Relaxed structures: Cmcm ZrSi2(010) on Fm-3m HfC(100)

4 cells of ZrSi2(010) on 5 of HfC(100), with [100] along [01-3]; the film is strained by −0.1% and −0.5% in the plane and +0.4% along its normal. The learned potential PET-MAD placed the film on the substrate, for up to three pairs of terminations. DFT then relaxed up to 6 Å on each side of the interface, with the rest of the substrate held and the rest of the film rigid, and the same atoms of each slab alone.

The strained slab of Cmcm ZrSi2(010) alone (32 Si and 16 Zr atoms), relaxed in r2SCAN+rVV10:
48
Lattice="3.2753 6.5507 0 -6.5507 3.2753 0 0 0 25.92" pbc="T T F"
Si -0.282 0.217 6.603
Si -3.558 1.855 6.603
Si 1.355 3.492 6.603
Si -1.92 5.13 6.603
Zr -1.101 2.673 7.098
Zr -4.376 4.311 7.098
Zr 0.537 5.949 7.098
Zr -2.739 7.586 7.098
Si -1.92 1.036 9.225
Si 0.537 1.855 9.232
Si -5.195 2.674 9.225
Si -2.739 3.492 9.232
Si -0.282 4.311 9.225
Si 2.175 5.13 9.232
Si -3.557 5.949 9.225
Si -1.101 6.768 9.232
Zr -0.282 0.217 11.384
Zr -3.558 1.855 11.384
Zr 1.356 3.492 11.384
Zr -1.92 5.13 11.384
Si -1.101 2.673 12.191
Si -4.376 4.311 12.191
Si 0.537 5.949 12.191
Si -2.738 7.586 12.191
Si 0.538 1.856 13.73
Si -2.738 3.494 13.73
Si 2.175 5.132 13.73
Si -1.1 6.769 13.73
Zr -1.919 1.038 14.536
Zr -5.194 2.675 14.536
Zr -0.282 4.313 14.536
Zr -3.557 5.951 14.536
Si -0.28 0.22 16.684
Si -3.555 1.858 16.684
Si -1.101 2.677 16.686
Si 1.358 3.495 16.684
Si -4.376 4.315 16.686
Si -1.918 5.133 16.684
Si 0.537 5.952 16.686
Si -2.738 7.59 16.686
Zr 0.534 1.855 18.801
Zr -2.741 3.493 18.801
Zr 2.172 5.13 18.801
Zr -1.104 6.768 18.801
Si -1.924 1.036 19.405
Si -5.199 2.673 19.405
Si -0.286 4.311 19.405
Si -3.561 5.949 19.405

The interface (25 C, 25 Hf, 32 Si and 16 Zr atoms), relaxed in r2SCAN+rVV10:
98
Lattice="3.2753 6.5507 0 -6.5507 3.2753 0 0 0 38.4" pbc="T T F"
C -1.639 1.635 7.235
C -4.915 4.91 7.235
C -1.639 4.91 7.235
C 1.636 4.91 7.235
C -1.639 8.185 7.235
Hf -0.001 0 7.316
Hf -3.276 3.275 7.316
Hf -0.001 3.275 7.316
Hf -3.276 6.551 7.316
Hf -0.001 6.551 7.316
C -3.277 3.273 9.519
C -0.002 3.273 9.519
C -3.277 6.548 9.519
C -0.002 6.548 9.519
C 3.273 6.548 9.519
Hf -1.637 1.639 9.574
Hf -4.913 4.914 9.574
Hf -1.637 4.914 9.574
Hf 1.638 4.914 9.574
Hf -1.637 8.189 9.574
Hf 0 0 11.851
C -1.638 1.638 11.851
Hf -3.275 3.275 11.851
Hf 0 3.275 11.851
C -4.913 4.913 11.851
C -1.638 4.913 11.851
C 1.638 4.913 11.851
Hf -3.275 6.551 11.851
Hf 0 6.551 11.851
C -1.638 8.188 11.851
Hf -1.642 1.631 14.139
Hf -4.918 4.915 14.136
Hf -1.636 4.916 14.114
Hf 1.647 4.91 14.135
Hf -1.635 8.194 14.136
C -3.279 3.268 14.188
C 0.008 3.273 14.19
C -3.283 6.555 14.191
C 0.002 6.558 14.195
C -3.276 9.823 14.221
Hf -6.549 3.276 16.427
Hf -3.229 3.299 16.39
Hf -0.019 3.324 16.385
C -1.639 4.914 16.418
Hf -3.25 6.499 16.398
Hf -0.05 6.526 16.403
C -1.635 1.625 16.542
C -4.933 4.913 16.542
C 1.658 4.909 16.57
C -1.634 8.208 16.563
Si -1.516 1.719 18.418
Si -4.87 4.781 18.427
Si -1.753 8.125 18.449
Si 1.625 5.003 18.461
Si -2.924 3.55 19.194
Si -0.325 3.708 19.199
Si -3.069 6.22 19.212
Si -0.326 6.298 19.224
Zr 3.183 6.591 20.346
Zr 1.567 3.316 21.097
Zr -0.089 8.225 21.12
Zr -1.706 4.946 21.192
Si -0.891 2.393 21.834
Si -4.255 4.091 21.826
Si 0.825 5.806 21.83
Si -2.534 7.501 21.847
Si 0.744 1.669 23.384
Si -2.532 3.307 23.384
Si 2.381 4.945 23.384
Si -0.894 6.582 23.384
Zr -0.075 4.126 24.19
Zr -3.351 5.763 24.19
Zr 1.562 7.401 24.19
Zr -1.713 9.039 24.19
Si -0.893 2.487 26.332
Si 1.563 3.306 26.331
Si -4.168 4.125 26.332
Si -1.713 4.944 26.331
Si 0.745 5.763 26.332
Si 3.201 6.582 26.331
Si -2.53 7.4 26.332
Si -0.075 8.219 26.331
Zr 0.741 1.667 28.447
Zr -2.534 3.305 28.447
Zr 2.379 4.943 28.447
Zr -0.896 6.58 28.447
Si -0.077 4.124 29.358
Si -3.352 5.761 29.358
Si 1.561 7.399 29.358
Si -1.715 9.037 29.358
Si 1.558 3.304 31.046
Si -1.717 4.942 31.046
Si 3.196 6.58 31.046
Si -0.079 8.218 31.046
Zr -0.898 2.487 31.39
Zr -4.173 4.125 31.39
Zr 0.74 5.763 31.39
Zr -2.536 7.4 31.39

The strained slab of Cmcm ZrSi2(010) alone (32 Si and 16 Zr atoms), relaxed in r2SCAN+rVV10:
48
Lattice="3.2753 6.5507 0 -6.5507 3.2753 0 0 0 25.6" pbc="T T F"
Si -1.656 0.829 6.505
Si 0.801 1.648 6.528
Si -4.931 2.467 6.505
Si -2.475 3.286 6.528
Si -0.018 4.104 6.505
Si 2.438 4.923 6.528
Si -3.293 5.742 6.505
Si -0.837 6.561 6.528
Zr -0.018 0.01 8.787
Zr -3.294 1.647 8.787
Zr 1.619 3.285 8.787
Zr -1.656 4.923 8.787
Si -0.837 2.466 9.474
Si -4.112 4.104 9.474
Si 0.801 5.741 9.474
Si -2.475 7.379 9.474
Si 0.801 1.647 11.039
Si -2.474 3.285 11.039
Si 2.439 4.922 11.039
Si -0.837 6.56 11.039
Zr -1.656 0.828 11.845
Zr -4.931 2.466 11.845
Zr -0.018 4.104 11.845
Zr -3.293 5.741 11.845
Si -0.017 0.009 13.986
Si -3.293 1.646 13.986
Si -0.835 2.465 13.987
Si 1.621 3.284 13.986
Si -4.11 4.103 13.987
Si -1.655 4.922 13.986
Si 0.803 5.741 13.987
Si -2.473 7.378 13.987
Zr 0.799 1.645 16.102
Zr -2.477 3.283 16.102
Zr 2.437 4.92 16.102
Zr -0.839 6.558 16.102
Si -0.019 4.101 17.013
Si -3.295 5.739 17.013
Si 1.619 7.377 17.013
Si -1.657 9.014 17.013
Si 1.616 3.282 18.7
Si -1.66 4.92 18.7
Si 3.254 6.558 18.7
Si -0.022 8.195 18.7
Zr -0.84 2.465 19.044
Zr -4.116 4.103 19.044
Zr 0.797 5.74 19.044
Zr -2.478 7.378 19.044

The interface (25 C, 25 Hf, 32 Si and 16 Zr atoms), relaxed in r2SCAN+rVV10:
98
Lattice="3.2753 6.5507 0 -6.5507 3.2753 0 0 0 38.4" pbc="T T F"
C -1.639 1.635 7.074
C -4.915 4.91 7.074
C -1.639 4.91 7.074
C 1.636 4.91 7.074
C -1.639 8.185 7.074
Hf -0.001 0 7.155
Hf -3.276 3.275 7.155
Hf -0.001 3.275 7.155
Hf -3.276 6.551 7.155
Hf -0.001 6.551 7.155
Hf -1.637 1.639 9.413
C -3.277 3.273 9.358
C -0.002 3.273 9.358
Hf -4.913 4.914 9.413
Hf -1.637 4.914 9.413
Hf 1.638 4.914 9.413
C -3.277 6.548 9.358
C -0.002 6.548 9.358
C 3.273 6.548 9.358
Hf -1.637 8.189 9.413
Hf 0 0 11.69
C -1.638 1.638 11.69
Hf -3.275 3.275 11.69
Hf 0 3.275 11.69
C -4.913 4.913 11.69
C -1.638 4.913 11.69
C 1.638 4.913 11.69
Hf -3.275 6.551 11.69
Hf 0 6.551 11.69
C -1.638 8.188 11.69
C -0.013 0.008 14.015
Hf -1.647 1.663 13.986
C -3.276 3.3 14.04
C -0.004 3.255 14.042
Hf -4.915 4.916 13.971
Hf -1.63 4.894 13.986
Hf 1.625 4.887 13.971
C -3.266 6.544 14.017
C -0.002 6.552 14.026
Hf -1.626 8.211 13.965
Hf 3.188 6.518 16.167
Hf -3.186 6.588 16.179
Hf 0.005 6.553 16.19
Hf 0.012 3.216 16.307
Hf -3.303 3.343 16.293
C 1.655 4.827 16.332
C -1.651 8.278 16.324
C -1.716 1.625 16.398
C -1.567 4.938 16.4
C -4.925 4.914 16.55
Zr -2.413 1.668 18.732
Zr -0.952 4.983 18.726
Zr -5.618 3.368 18.804
Zr -4.29 6.605 18.799
Si -1.702 7.407 19.209
Si 1.609 5.817 19.299
Si -0.071 2.525 19.503
Si -3.289 4.15 19.502
Si -0.061 6.62 20.892
Si -3.305 8.247 20.904
Si -1.68 3.337 21.029
Si -4.957 4.982 21.038
Zr -0.867 0.86 21.818
Zr -4.134 2.516 21.817
Zr 0.774 4.175 21.808
Zr -2.499 5.812 21.819
Si -2.501 1.702 23.96
Si -0.044 2.521 23.962
Si -5.777 3.34 23.96
Si -3.319 4.159 23.962
Si -0.863 4.978 23.96
Si 1.594 5.797 23.962
Si -4.139 6.615 23.96
Si -1.681 7.434 23.962
Zr -1.684 3.339 26.105
Zr -4.959 4.977 26.105
Zr -0.046 6.614 26.105
Zr -3.321 8.252 26.105
Si -0.865 0.882 26.912
Si -4.14 2.52 26.912
Si 0.773 4.158 26.912
Si -2.502 5.795 26.912
Si -2.502 1.701 28.467
Si -5.778 3.339 28.467
Si -0.865 4.976 28.467
Si -4.14 6.614 28.467
Zr -0.046 2.519 29.216
Zr -3.321 4.157 29.216
Zr 1.592 5.795 29.216
Zr -1.683 7.432 29.216
Si -0.857 0.88 31.394
Si -4.132 2.518 31.394
Si -1.684 3.344 31.392
Si 0.781 4.156 31.394
Si -4.959 4.981 31.392
Si -2.495 5.793 31.394
Si -0.046 6.619 31.392
Si -3.321 8.257 31.392

The strained slab of Cmcm ZrSi2(010) alone (32 Si and 16 Zr atoms), relaxed in r2SCAN+rVV10:
48
Lattice="3.2753 6.5507 0 -6.5507 3.2753 0 0 0 25.6" pbc="T T F"
Zr -2.51 1.725 6.508
Zr -5.785 3.363 6.508
Zr -0.872 5 6.508
Zr -4.147 6.638 6.508
Si -0.053 2.544 6.946
Si -3.328 4.181 6.948
Si 1.585 5.819 6.947
Si -1.691 7.457 6.945
Si -1.69 3.362 8.584
Si -4.967 5.001 8.584
Si -0.054 6.639 8.584
Si -3.327 8.275 8.584
Zr -0.873 0.905 9.477
Zr -4.147 2.546 9.477
Zr 0.766 4.183 9.477
Zr -2.51 5.818 9.477
Si -2.51 1.725 11.616
Si -0.052 2.544 11.617
Si -5.785 3.363 11.616
Si -3.328 4.182 11.617
Si -0.872 5 11.616
Si 1.585 5.819 11.617
Si -4.147 6.638 11.616
Si -1.69 7.457 11.617
Zr -1.693 3.362 13.76
Zr -4.968 4.999 13.76
Zr -0.055 6.637 13.76
Zr -3.33 8.275 13.76
Si -0.873 0.905 14.567
Si -4.149 2.543 14.567
Si 0.764 4.18 14.567
Si -2.511 5.818 14.567
Si -2.511 1.724 16.122
Si -5.787 3.361 16.122
Si -0.873 4.999 16.122
Si -4.149 6.637 16.122
Zr -0.054 2.542 16.871
Zr -3.33 4.179 16.871
Zr 1.583 5.817 16.871
Zr -1.692 7.455 16.871
Si -0.866 0.903 19.049
Si -4.141 2.541 19.049
Si -1.692 3.366 19.047
Si 0.772 4.178 19.049
Si -4.968 5.004 19.047
Si -2.503 5.816 19.049
Si -0.055 6.641 19.047
Si -3.33 8.279 19.047
